Relaxed point defects in GaAg5Zr30In12 (I422)

Each is one defect in a periodic cell, named by the atoms that it adds and removes. Nearby atoms may have rearranged, and its site needn't be the most stable one. Unless it was free, the lattice is the bulk crystal's, which may come from another functional.

One In vacancy (Ag5GaIn11Zr30, net moment 16.7 μB), relaxed in r2SCAN:
47
Lattice="-11.4321 0 0 5.716 5.716 8.1191 0 22.8642 16.2383" pbc="T T T"
In -3.838 1.853 1.32
Zr -4.818 3.149 4.044
Zr -8.251 4.789 4.091
In -1.908 3.718 4.167
Ag -5.727 5.695 5.391
Zr 0.03 5.679 5.432
Zr -3.31 4.907 6.784
Zr -8.119 6.653 6.781
In -1.85 7.566 6.767
Zr -4.816 8.152 6.783
Zr -10.486 8.957 6.768
Zr 2.516 10.533 9.438
Zr 4.842 8.173 9.487
Zr -0.86 8.856 9.46
In -3.856 9.461 9.525
In -7.566 13.275 9.451
Zr -2.552 12.184 9.612
Ag 0.036 11.401 10.802
Zr -5.771 11.329 10.885
Zr -0.874 13.92 12.148
In 1.87 15.177 12.115
Zr 2.555 12.27 12.169
In -3.84 13.286 12.209
Zr -6.576 14.571 12.188
Zr -3.201 16.242 12.206
Zr 0.319 17.317 13.544
Ag -5.788 17.176 13.562
In -1.718 15.353 14.885
Zr 3.189 16.193 14.889
Zr -3.144 18.005 14.882
Zr -8.641 19.149 14.874
Zr -0.704 20.321 14.886
Ag -5.791 17.183 16.202
Zr 0.316 17.333 16.217
Zr -5.683 22.823 16.22
Ga -0.007 22.847 16.271
Zr -4.842 19.611 17.473
In -7.631 20.867 17.48
Zr -2.492 21.956 17.545
Zr 0.883 20.349 17.586
Zr -8.906 23.695 17.587
Zr -5.768 22.756 18.878
Ag 0.039 22.836 18.957
Zr -2.541 23.612 20.155
In 3.868 24.696 20.31
Zr 0.88 25.326 20.413
In 1.99 26.694 23.009
